Relaxed surfaces of ScCu4Au (F-43m)

Miller indices refer to the conventional cell with roughly a = 7.0 Å. A slab's termination, or an adsorbate's site, needn't be the most stable one. Unless it was free, the lattice is the bulk crystal's, which may come from another functional.

A (111) slab (3 Au, 12 Cu and 3 Sc atoms), relaxed in r2SCAN with the first 9 atoms held:
18
Lattice="4.8849 0 0 -2.4424 4.2304 0 0 0 25.3708" pbc="T T F"
Au 2.442 1.41 6.449
Cu 0 2.82 6.623
Sc 0 0 7.273
Cu -1.209 2.122 8.714
Cu 1.209 2.122 8.714
Cu 0 4.217 8.714
Au 0 0 10.188
Cu 2.442 1.41 10.684
Sc 0 2.82 11.186
Cu 1.217 0.703 12.676
Cu 3.668 0.703 12.676
Cu 2.442 2.825 12.676
Au 0 2.82 14.116
Cu 0 0 14.675
Sc 2.442 1.41 15.107
Cu 0 1.422 16.635
Cu -1.211 3.519 16.635
Cu 1.211 3.519 16.635

A (111) slab (3 Au, 12 Cu and 3 Sc atoms), relaxed in r2SCAN with the first 9 atoms held:
18
Lattice="4.8849 0 0 -2.4424 4.2304 0 0 0 25.3708" pbc="T T F"
Cu 0 1.422 6.232
Cu -1.211 3.519 6.232
Cu 1.211 3.519 6.232
Sc 2.442 1.41 7.759
Cu 0 0 8.191
Au 0 2.82 8.749
Cu 1.219 0.704 10.188
Cu 3.666 0.704 10.188
Cu 2.442 2.823 10.188
Sc 0 2.82 11.65
Cu 2.442 1.41 12.186
Au 0 0 12.715
Cu -1.209 2.122 14.154
Cu 1.209 2.122 14.154
Cu 0 4.216 14.154
Sc 0 0 15.604
Cu 0 2.82 16.246
Au 2.442 1.41 16.419

A (111) slab with H added as an adsorbate (9 Au, 36 Cu, 1 H and 9 Sc atoms), relaxed in r2SCAN with the first 27 atoms held:
55
Lattice="0 8.4608 0 -7.3273 4.2304 0 0 0 25.3708" pbc="T T F"
Au -2.442 1.41 6.449
Au -4.885 5.641 6.449
Au 0 5.641 6.449
Cu -4.885 2.82 6.623
Cu 0 2.82 6.623
Cu -2.442 7.051 6.623
Sc 0 0 7.273
Sc -2.442 4.23 7.273
Sc -4.885 8.461 7.273
Cu -3.675 2.122 8.714
Cu -1.209 2.122 8.714
Cu -4.885 4.217 8.714
Cu 0 4.217 8.714
Cu -6.118 6.352 8.714
Cu -3.652 6.352 8.714
Cu -1.233 6.352 8.714
Cu -2.442 8.447 8.714
Cu -6.094 10.583 8.714
Au 0 0 10.188
Au -2.442 4.23 10.188
Au -4.885 8.461 10.188
Cu -2.442 1.41 10.684
Cu -4.885 5.641 10.684
Cu 0 5.641 10.684
Sc -4.885 2.82 11.186
Sc 0 2.82 11.186
Sc -2.442 7.051 11.186
Cu -1.218 0.703 12.672
Cu -2.443 2.824 12.672
Cu -6.109 4.933 12.672
Cu -3.652 4.929 12.692
Cu -1.224 4.934 12.672
Cu -4.884 7.054 12.672
Cu 0 7.064 12.692
Cu -6.103 9.165 12.672
Cu -3.675 9.159 12.692
Au -4.885 2.82 14.11
Au 0 2.82 14.121
Au -2.442 7.051 14.11
Cu 0 0.059 14.692
Cu -2.392 4.201 14.692
Cu -4.936 8.432 14.692
Sc -4.87 5.632 15.089
Sc 0 5.657 15.089
Sc -2.457 9.863 15.089
Cu -3.678 3.519 16.619
Cu -2.444 5.656 16.619
Cu -3.65 7.749 16.619
Cu -1.234 7.747 16.619
Cu -4.884 9.887 16.619
Cu -6.093 11.977 16.619
Cu 0 1.413 16.706
Cu -1.219 3.524 16.706
Cu -6.109 7.754 16.706
H 0 2.82 17.685

A (111) slab with H added as an adsorbate (9 Au, 36 Cu, 1 H and 9 Sc atoms), relaxed in r2SCAN with the first 27 atoms held:
55
Lattice="0 8.4608 0 -7.3273 4.2304 0 0 0 25.3708" pbc="T T F"
Au -2.442 1.41 6.449
Au -4.885 5.641 6.449
Au 0 5.641 6.449
Cu -4.885 2.82 6.623
Cu 0 2.82 6.623
Cu -2.442 7.051 6.623
Sc 0 0 7.273
Sc -2.442 4.23 7.273
Sc -4.885 8.461 7.273
Cu -3.675 2.122 8.714
Cu -1.209 2.122 8.714
Cu -4.885 4.217 8.714
Cu 0 4.217 8.714
Cu -6.118 6.352 8.714
Cu -3.652 6.352 8.714
Cu -1.233 6.352 8.714
Cu -2.442 8.447 8.714
Cu -6.094 10.583 8.714
Au 0 0 10.188
Au -2.442 4.23 10.188
Au -4.885 8.461 10.188
Cu -2.442 1.41 10.684
Cu -4.885 5.641 10.684
Cu 0 5.641 10.684
Sc -4.885 2.82 11.186
Sc 0 2.82 11.186
Sc -2.442 7.051 11.186
Cu -1.218 0.703 12.681
Cu -2.442 2.821 12.686
Cu -6.106 4.928 12.677
Cu -3.657 4.933 12.672
Cu -1.225 4.935 12.676
Cu -4.886 7.054 12.676
Cu -6.101 9.161 12.672
Cu -3.664 9.165 12.686
Cu -7.321 11.284 12.677
Au -4.884 2.82 14.127
Au -0.005 2.809 14.115
Au -2.435 7.061 14.115
Cu -0.004 0.002 14.671
Cu -2.44 4.235 14.668
Cu -4.888 8.456 14.668
Sc -4.864 5.63 15.113
Sc -7.308 9.858 15.113
Sc -2.452 1.416 15.157
Cu -6.082 3.511 16.608
Cu -1.167 3.536 16.624
Cu -7.278 5.648 16.63
Cu -2.443 5.637 16.631
Cu -3.646 7.703 16.624
Cu -1.203 7.709 16.63
Cu -6.103 7.759 16.631
Cu -3.628 3.486 16.65
Cu -4.833 9.86 16.65
H -3.276 1.892 17.146

A (111) slab with H added as an adsorbate (9 Au, 36 Cu, 1 H and 9 Sc atoms), relaxed in r2SCAN with the first 27 atoms held:
55
Lattice="0 8.4608 0 -7.3273 4.2304 0 0 0 25.3708" pbc="T T F"
Cu 0 1.422 6.232
Cu -6.095 3.519 6.232
Cu -3.674 3.519 6.232
Cu -1.211 3.519 6.232
Cu -2.442 5.653 6.232
Cu -6.117 7.75 6.232
Cu -3.653 7.75 6.232
Cu -1.232 7.75 6.232
Cu -4.885 9.883 6.232
Sc -2.442 1.41 7.759
Sc -4.885 5.641 7.759
Sc 0 5.641 7.759
Cu 0 0 8.191
Cu -2.442 4.23 8.191
Cu -4.885 8.461 8.191
Au -4.885 2.82 8.749
Au 0 2.82 8.749
Au -2.442 7.051 8.749
Cu -1.219 0.704 10.188
Cu -2.442 2.823 10.188
Cu -6.109 4.934 10.188
Cu -3.661 4.934 10.188
Cu -1.224 4.934 10.188
Cu -4.885 7.054 10.188
Cu 0 7.054 10.188
Cu -6.103 9.164 10.188
Cu -3.666 9.164 10.188
Sc -7.321 7.047 11.657
Sc -2.446 7.048 11.666
Sc -4.885 11.274 11.656
Cu -4.884 5.652 12.179
Cu -7.323 9.877 12.183
Cu -2.459 9.879 12.193
Au 0 -0.001 12.73
Au -2.435 4.229 12.709
Au -4.885 8.453 12.721
Cu -1.204 2.114 14.149
Cu -4.879 4.21 14.117
Cu 0 4.21 14.134
Cu -2.436 8.443 14.146
Cu -6.117 6.343 14.164
Cu -3.665 6.35 14.173
Cu -1.236 6.351 14.154
Cu -6.097 10.577 14.164
Cu -3.691 10.582 14.195
Sc -2.449 4.214 15.589
Sc -4.872 8.453 15.612
Sc -7.303 12.667 15.66
Cu -0.014 2.829 16.248
Cu -2.465 7.034 16.245
Cu -4.936 11.282 16.286
Au -2.436 1.409 16.41
Au -0.053 5.579 16.418
Au -4.89 5.697 16.451
H -5.699 4.066 17.148

A (111) slab with H added as an adsorbate (9 Au, 36 Cu, 1 H and 9 Sc atoms), relaxed in r2SCAN with the first 27 atoms held:
55
Lattice="0 8.4608 0 -7.3273 4.2304 0 0 0 25.3708" pbc="T T F"
Cu 0 1.422 6.232
Cu -6.095 3.519 6.232
Cu -3.674 3.519 6.232
Cu -1.211 3.519 6.232
Cu -2.442 5.653 6.232
Cu -6.117 7.75 6.232
Cu -3.653 7.75 6.232
Cu -1.232 7.75 6.232
Cu -4.885 9.883 6.232
Sc -2.442 1.41 7.759
Sc -4.885 5.641 7.759
Sc 0 5.641 7.759
Cu 0 0 8.191
Cu -2.442 4.23 8.191
Cu -4.885 8.461 8.191
Au -4.885 2.82 8.749
Au 0 2.82 8.749
Au -2.442 7.051 8.749
Cu -1.219 0.704 10.188
Cu -2.442 2.823 10.188
Cu -6.109 4.934 10.188
Cu -3.661 4.934 10.188
Cu -1.224 4.934 10.188
Cu -4.885 7.054 10.188
Cu 0 7.054 10.188
Cu -6.103 9.164 10.188
Cu -3.666 9.164 10.188
Sc -4.885 2.82 11.67
Sc 0 2.82 11.659
Sc -2.442 7.051 11.67
Cu -2.437 1.413 12.186
Cu -4.89 5.644 12.186
Cu 0 5.634 12.186
Au -2.45 4.235 12.715
Au -4.877 8.465 12.715
Au 0 8.452 12.715
Cu -3.674 2.123 14.155
Cu -1.206 2.124 14.165
Cu -4.887 4.218 14.155
Cu 0 4.212 14.165
Cu -6.122 6.355 14.165
Cu -3.654 6.354 14.155
Cu -1.233 6.35 14.155
Cu -2.441 8.448 14.155
Cu -6.094 10.581 14.155
Sc 0 0.024 15.617
Sc -2.421 4.218 15.617
Sc -4.906 8.449 15.617
Cu -4.885 2.82 16.251
Cu 0 2.82 16.251
Cu -2.442 7.051 16.251
Au -4.818 5.602 16.432
Au 0 5.717 16.432
Au -2.509 9.833 16.432
H 0 2.82 17.759

A (311) slab (5 Au, 20 Cu and 5 Sc atoms), relaxed in r2SCAN with the first 13 atoms held:
30
Lattice="4.8849 0 0 -2.4424 8.1006 0 0 0 24.5341" pbc="T T F"
Cu 0 0.055 6.387
Sc 2.442 3.69 7.137
Cu 0 2.22 7.241
Cu -1.225 6.27 7.227
Cu 1.225 6.27 7.227
Au 2.442 0.735 7.502
Cu 0 4.427 8.196
Sc 2.442 8.089 9.079
Cu 1.224 2.577 9.327
Cu 3.661 2.577 9.327
Cu 0 6.626 9.322
Au 2.442 5.155 9.585
Cu 2.442 0.74 10.366
Sc 0 4.426 11.124
Cu 2.442 2.943 11.389
Cu -1.23 6.996 11.395
Cu 1.23 6.996 11.395
Au 0 1.471 11.678
Cu 2.442 5.165 12.434
Sc 2.442 0.7 13.143
Cu 1.203 3.316 13.447
Cu 3.682 3.316 13.447
Cu 2.442 7.364 13.485
Au 0 5.868 13.801
Cu 0 1.484 14.595
Sc 2.442 5.142 15.156
Cu 0 3.718 15.544
Cu -1.188 7.73 15.519
Cu 1.188 7.73 15.519
Au 2.442 2.178 15.56

A (311) slab (5 Au, 20 Cu and 5 Sc atoms), relaxed in r2SCAN with the first 17 atoms held:
30
Lattice="4.8849 0 0 -2.4424 8.1006 0 0 0 24.5341" pbc="T T F"
Au 2.442 2.177 6.462
Cu 0 3.716 6.477
Cu -1.188 7.728 6.505
Cu 1.188 7.728 6.505
Sc 2.442 5.14 6.865
Cu 0 1.481 7.428
Au 0 5.866 8.219
Cu 2.442 7.363 8.54
Cu 1.203 3.311 8.573
Cu 3.682 3.311 8.573
Sc 2.442 0.7 8.883
Cu 2.442 5.158 9.585
Au 0 1.473 10.366
Cu 2.442 2.944 10.629
Cu -1.224 6.995 10.625
Cu 1.224 6.995 10.625
Sc 0 4.419 10.887
Cu 2.442 0.737 11.669
Au 2.442 5.154 12.417
Cu 1.22 2.601 12.69
Cu 3.665 2.601 12.69
Cu 0 6.596 12.702
Sc 2.442 8.09 12.949
Cu 0 4.429 13.841
Au 2.442 0.74 14.515
Cu 0 2.219 14.778
Cu -1.226 6.272 14.8
Cu 1.226 6.272 14.8
Sc 2.442 3.696 14.883
Cu 0 0.058 15.638

A (311) slab with H added as an adsorbate (10 Au, 40 Cu, 1 H and 10 Sc atoms), relaxed in r2SCAN with the first 26 atoms held:
61
Lattice="2.4424 8.1006 0 -9.7697 0 0 0 0 24.5341" pbc="T T F"
Cu -4.885 0.055 6.387
Cu 0 0.055 6.387
Sc -7.327 3.69 7.137
Sc -2.442 3.69 7.137
Cu -4.885 2.22 7.241
Cu 0 2.22 7.241
Cu -6.11 6.27 7.227
Cu -3.659 6.27 7.227
Cu -1.225 6.27 7.227
Cu 1.225 6.27 7.227
Au -7.327 0.735 7.502
Au -2.442 0.735 7.502
Cu -4.885 4.427 8.196
Cu 0 4.427 8.196
Sc -7.327 8.089 9.079
Sc -2.442 8.089 9.079
Cu -8.546 2.577 9.327
Cu -6.109 2.577 9.327
Cu -3.661 2.577 9.327
Cu -1.224 2.577 9.327
Cu -4.885 6.626 9.322
Cu 0 6.626 9.322
Au -7.327 5.155 9.585
Au -2.442 5.155 9.585
Cu -7.327 0.74 10.366
Cu -2.442 0.74 10.366
Sc -4.883 4.423 11.127
Sc 0.003 4.423 11.134
Cu -7.325 2.942 11.389
Cu -2.439 2.943 11.393
Cu -6.112 6.997 11.393
Cu -3.654 6.986 11.381
Cu -1.227 6.99 11.382
Cu 1.231 6.996 11.392
Au -4.88 1.478 11.664
Au 0.006 1.469 11.683
Cu -7.325 5.169 12.432
Cu -2.434 5.168 12.443
Sc -7.303 0.682 13.154
Sc -2.456 0.686 13.153
Cu -8.56 3.316 13.448
Cu -6.083 3.325 13.44
Cu -3.676 3.326 13.45
Cu -1.201 3.316 13.455
Cu -7.325 7.365 13.479
Cu -2.438 7.379 13.451
Au -4.87 5.87 13.809
Au -0.012 5.866 13.809
Cu -4.881 1.472 14.564
Cu 0.007 1.487 14.589
Sc -7.325 5.148 15.15
Sc -2.441 5.156 15.213
Au -7.302 2.172 15.548
Cu -4.886 3.698 15.542
Cu 0.012 3.715 15.543
Cu -6.055 7.739 15.5
Cu 1.181 7.741 15.5
Au -2.458 2.172 15.551
Cu -3.664 7.673 15.579
Cu -1.211 7.671 15.581
H -2.438 6.837 16.479

A (311) slab with H added as an adsorbate (10 Au, 40 Cu, 1 H and 10 Sc atoms), relaxed in r2SCAN with the first 34 atoms held:
61
Lattice="2.4424 8.1006 0 -9.7697 0 0 0 0 24.5341" pbc="T T F"
Au -7.327 2.177 6.462
Au -2.442 2.177 6.462
Cu -4.885 3.716 6.477
Cu 0 3.716 6.477
Cu -6.073 7.728 6.505
Cu -3.697 7.728 6.505
Cu -1.188 7.728 6.505
Cu 1.188 7.728 6.505
Sc -7.327 5.14 6.865
Sc -2.442 5.14 6.865
Cu -4.885 1.481 7.428
Cu 0 1.481 7.428
Au -4.885 5.866 8.219
Au 0 5.866 8.219
Cu -7.327 7.363 8.54
Cu -2.442 7.363 8.54
Cu -8.567 3.311 8.573
Cu -6.088 3.311 8.573
Cu -3.682 3.311 8.573
Cu -1.203 3.311 8.573
Sc -7.327 0.7 8.883
Sc -2.442 0.7 8.883
Cu -7.327 5.158 9.585
Cu -2.442 5.158 9.585
Au -4.885 1.473 10.366
Au 0 1.473 10.366
Cu -7.327 2.944 10.629
Cu -2.442 2.944 10.629
Cu -6.109 6.995 10.625
Cu -3.661 6.995 10.625
Cu -1.224 6.995 10.625
Cu 1.224 6.995 10.625
Sc -4.885 4.419 10.887
Sc 0 4.419 10.887
Cu -7.332 0.735 11.664
Cu -2.439 0.735 11.663
Au -7.329 5.16 12.409
Au -2.443 5.157 12.429
Cu -8.548 2.59 12.688
Cu -6.103 2.602 12.682
Cu -3.661 2.599 12.685
Cu -1.223 2.592 12.687
Cu -4.837 6.598 12.729
Cu -0.049 6.599 12.729
Sc -4.886 -0.001 12.923
Sc -7.329 8.083 12.933
Cu -4.887 4.428 13.817
Cu 0.003 4.423 13.816
Au -7.317 0.719 14.491
Au -2.448 0.715 14.499
Cu -4.882 2.227 14.766
Cu -0.003 2.208 14.761
Cu -6.113 6.273 14.782
Cu 1.229 6.266 14.778
Sc -7.327 3.693 14.872
Sc -2.44 3.69 14.89
Cu -3.663 6.247 14.887
Cu -1.222 6.244 14.884
Cu -4.887 0.094 15.638
Cu -0.007 0.051 15.635
H -2.44 5.598 15.893

A (311) slab with H added as an adsorbate (10 Au, 40 Cu, 1 H and 10 Sc atoms), relaxed in r2SCAN with the first 26 atoms held:
61
Lattice="2.4424 8.1006 0 -9.7697 0 0 0 0 24.5341" pbc="T T F"
Cu -4.885 0.055 6.387
Cu 0 0.055 6.387
Sc -7.327 3.69 7.137
Sc -2.442 3.69 7.137
Cu -4.885 2.22 7.241
Cu 0 2.22 7.241
Cu -6.11 6.27 7.227
Cu -3.659 6.27 7.227
Cu -1.225 6.27 7.227
Cu 1.225 6.27 7.227
Au -7.327 0.735 7.502
Au -2.442 0.735 7.502
Cu -4.885 4.427 8.196
Cu 0 4.427 8.196
Sc -7.327 8.089 9.079
Sc -2.442 8.089 9.079
Cu -8.546 2.577 9.327
Cu -6.109 2.577 9.327
Cu -3.661 2.577 9.327
Cu -1.224 2.577 9.327
Cu -4.885 6.626 9.322
Cu 0 6.626 9.322
Au -7.327 5.155 9.585
Au -2.442 5.155 9.585
Cu -7.327 0.74 10.366
Cu -2.442 0.74 10.366
Sc -4.888 4.424 11.127
Sc -0.001 4.423 11.129
Cu -7.322 2.944 11.388
Cu -2.417 2.941 11.406
Cu -6.119 6.994 11.39
Cu -3.66 6.993 11.389
Cu -1.236 7 11.387
Cu 1.228 6.994 11.391
Au -4.888 1.479 11.679
Au -0.006 1.472 11.671
Cu -7.327 5.167 12.439
Cu -2.448 5.167 12.424
Sc -7.335 0.7 13.131
Sc -2.448 0.706 13.138
Cu -8.571 3.302 13.432
Cu -3.688 3.321 13.435
Cu -6.103 3.329 13.468
Cu -1.194 3.362 13.514
Cu -7.339 7.362 13.482
Cu -2.45 7.366 13.475
Au -4.902 5.87 13.82
Au -0.013 5.884 13.753
Cu -4.89 1.484 14.583
Cu -0.025 1.494 14.575
Sc -2.439 5.152 15.146
Sc -7.393 5.137 15.205
Au -7.317 2.087 15.536
Cu -4.858 3.718 15.541
Cu -6.092 7.733 15.507
Cu -3.705 7.707 15.512
Cu -1.204 7.741 15.513
Cu 1.164 7.751 15.502
Au -2.464 2.179 15.558
Cu 0.074 3.747 15.609
H 1.213 4.228 16.642
